Relaxed surfaces of SmPt3Ge (P4/nmm)

Miller indices refer to the conventional cell with roughly a = 5.7 Å, c = 5.6 Å. A slab's termination, or an adsorbate's site, needn't be the most stable one. Unless it was free, the lattice is the bulk crystal's, which may come from another functional.

A (201) slab with O added as an adsorbate (6 Ge, 1 O, 18 Pt and 6 Sm atoms), relaxed in RPBE with the first 18 atoms held:
31
Lattice="5.8276 0 0 0 12.8354 0 0 0 21.9477" pbc="T T F"
Ge 2.914 4.003 6.405
Pt 0 10.816 6.734
Pt 1.336 8.479 7.044
Pt 4.492 8.479 7.044
Pt 1.53 2.213 7.339
Pt 4.298 2.213 7.339
Sm 2.914 11.881 7.286
Sm 0 5.405 7.399
Pt 2.914 6.148 7.454
Ge 0 0.228 7.593
Ge 2.914 8.869 8.822
Pt 0 3.033 9.452
Sm 0 10.176 9.6
Pt 1.457 0.563 9.724
Pt 4.371 0.563 9.724
Pt 1.457 6.981 9.724
Pt 4.371 6.981 9.724
Sm 2.914 3.785 9.847
Pt 2.945 10.939 9.996
Ge 5.818 5.097 10.617
Ge 3.007 0.964 11.824
Pt 5.744 7.808 11.958
Pt 4.642 11.844 12.084
Pt 1.558 11.893 12.131
Sm 0.061 2.178 12.192
Sm 2.762 8.644 12.177
Pt 1.519 5.472 12.433
Pt 4.2 5.486 12.37
Pt 2.904 3.169 12.722
Ge 5.659 9.876 13.155
O 1.641 10.216 13.489

A (201) slab with O added as an adsorbate (6 Ge, 1 O, 18 Pt and 6 Sm atoms), relaxed in RPBE with the first 18 atoms held:
31
Lattice="5.8276 0 0 0 12.8354 0 0 0 21.9477" pbc="T T F"
Ge 2.914 4.003 6.405
Pt 0 10.816 6.734
Pt 1.336 8.479 7.044
Pt 4.492 8.479 7.044
Pt 1.53 2.213 7.339
Pt 4.298 2.213 7.339
Sm 2.914 11.881 7.286
Sm 0 5.405 7.399
Pt 2.914 6.148 7.454
Ge 0 0.228 7.593
Ge 2.914 8.869 8.822
Pt 0 3.033 9.452
Sm 0 10.176 9.6
Pt 1.457 0.563 9.724
Pt 4.371 0.563 9.724
Pt 1.457 6.981 9.724
Pt 4.371 6.981 9.724
Sm 2.914 3.785 9.847
Pt 2.914 10.932 9.991
Ge 0 5.104 10.682
Ge 2.914 0.933 11.823
Pt 0 7.919 11.915
Pt 1.386 11.797 12.114
Pt 4.441 11.797 12.114
Sm 0 2.214 12.185
Sm 2.914 8.389 12.226
Pt 2.914 3.18 12.664
Pt 1.323 5.424 12.707
Pt 4.505 5.424 12.707
Ge 0 10.017 13.045
O 2.914 6.533 13.449

A (201) slab with CO added as an adsorbate (1 C, 6 Ge, 1 O, 18 Pt and 6 Sm atoms), relaxed in RPBE with the first 18 atoms held:
32
Lattice="5.8276 0 0 0 12.8354 0 0 0 21.9477" pbc="T T F"
Ge 2.914 4.003 6.405
Pt 0 10.816 6.734
Pt 1.336 8.479 7.044
Pt 4.492 8.479 7.044
Pt 1.53 2.213 7.339
Pt 4.298 2.213 7.339
Sm 2.914 11.881 7.286
Sm 0 5.405 7.399
Pt 2.914 6.148 7.454
Ge 0 0.228 7.593
Ge 2.914 8.869 8.822
Pt 0 3.033 9.452
Sm 0 10.176 9.6
Pt 1.457 0.563 9.724
Pt 4.371 0.563 9.724
Pt 1.457 6.981 9.724
Pt 4.371 6.981 9.724
Sm 2.914 3.785 9.847
Pt 2.92 10.941 10.001
Ge 5.744 5.082 10.696
Ge 2.923 0.954 11.838
Pt 0.077 7.95 11.924
Sm 2.958 8.695 12.047
Sm 0.008 2.057 12.144
Pt 1.398 11.813 12.124
Pt 4.441 11.794 12.126
Pt 1.677 5.576 12.292
Pt 2.958 3.215 12.673
Pt 4.392 5.657 12.726
Ge 0.022 10.036 13.083
C 4.143 5.997 14.561
O 4.09 6.109 15.716

A (201) slab with CO added as an adsorbate (1 C, 6 Ge, 1 O, 18 Pt and 6 Sm atoms), relaxed in RPBE with the first 18 atoms held:
32
Lattice="5.8276 0 0 0 12.8354 0 0 0 21.9477" pbc="T T F"
Ge 2.914 4.003 6.405
Pt 0 10.816 6.734
Pt 1.336 8.479 7.044
Pt 4.492 8.479 7.044
Pt 1.53 2.213 7.339
Pt 4.298 2.213 7.339
Sm 2.914 11.881 7.286
Sm 0 5.405 7.399
Pt 2.914 6.148 7.454
Ge 0 0.228 7.593
Ge 2.914 8.869 8.822
Pt 0 3.033 9.452
Sm 0 10.176 9.6
Pt 1.457 0.563 9.724
Pt 4.371 0.563 9.724
Pt 1.457 6.981 9.724
Pt 4.371 6.981 9.724
Sm 2.914 3.785 9.847
Pt 2.914 10.944 9.999
Ge 0 5.127 10.572
Ge 2.914 0.95 11.824
Pt 0 7.957 11.925
Sm 2.914 8.744 12.065
Pt 1.394 11.805 12.127
Pt 4.434 11.805 12.127
Sm 0 1.952 12.218
Pt 1.521 5.58 12.527
Pt 4.307 5.58 12.527
Pt 2.914 3.205 12.647
Ge 0 10.043 13.085
C 0 4.77 13.622
O 0 3.78 14.322

A (201) slab with CO added as an adsorbate (1 C, 6 Ge, 1 O, 18 Pt and 6 Sm atoms), relaxed in RPBE with the first 18 atoms held:
32
Lattice="5.8276 0 0 0 12.8354 0 0 0 21.9477" pbc="T T F"
Ge 2.914 4.003 6.405
Pt 0 10.816 6.734
Pt 1.336 8.479 7.044
Pt 4.492 8.479 7.044
Pt 1.53 2.213 7.339
Pt 4.298 2.213 7.339
Sm 2.914 11.881 7.286
Sm 0 5.405 7.399
Pt 2.914 6.148 7.454
Ge 0 0.228 7.593
Ge 2.914 8.869 8.822
Pt 0 3.033 9.452
Sm 0 10.176 9.6
Pt 1.457 0.563 9.724
Pt 4.371 0.563 9.724
Pt 1.457 6.981 9.724
Pt 4.371 6.981 9.724
Sm 2.914 3.785 9.847
Pt 2.917 10.942 10
Ge 5.822 5.095 10.603
Ge 2.91 0.94 11.853
Pt 0.014 7.916 11.951
Sm 2.935 8.664 12.05
Sm 5.81 1.92 12.144
Pt 1.4 11.788 12.128
Pt 4.439 11.795 12.125
Pt 4.265 5.583 12.353
Pt 1.582 5.69 12.425
Pt 2.86 3.194 12.788
Ge 0.006 10.016 13.071
C 2.053 4.656 14.057
O 1.932 4.657 15.236

A (201) slab (6 Ge, 18 Pt and 6 Sm atoms), relaxed in RPBE with the first 18 atoms held:
30
Lattice="5.8276 0 0 0 12.8354 0 0 0 21.9477" pbc="T T F"
Ge 2.914 4.003 6.405
Pt 0 10.816 6.734
Pt 1.336 8.479 7.044
Pt 4.492 8.479 7.044
Pt 1.53 2.213 7.339
Pt 4.298 2.213 7.339
Sm 2.914 11.881 7.286
Sm 0 5.405 7.399
Pt 2.914 6.148 7.454
Ge 0 0.228 7.593
Ge 2.914 8.869 8.822
Pt 0 3.033 9.452
Sm 0 10.176 9.6
Pt 1.457 0.563 9.724
Pt 4.371 0.563 9.724
Pt 1.457 6.981 9.724
Pt 4.371 6.981 9.724
Sm 2.914 3.785 9.847
Pt 2.913 10.929 9.999
Ge 0.001 5.093 10.624
Ge 2.913 0.901 11.844
Pt 0.001 7.813 11.996
Sm 2.914 8.552 12.042
Pt 1.386 11.748 12.117
Pt 4.441 11.749 12.114
Sm 5.826 2.077 12.16
Pt 1.579 5.48 12.403
Pt 4.254 5.478 12.405
Pt 2.914 3.144 12.712
Ge 0 9.956 13.048
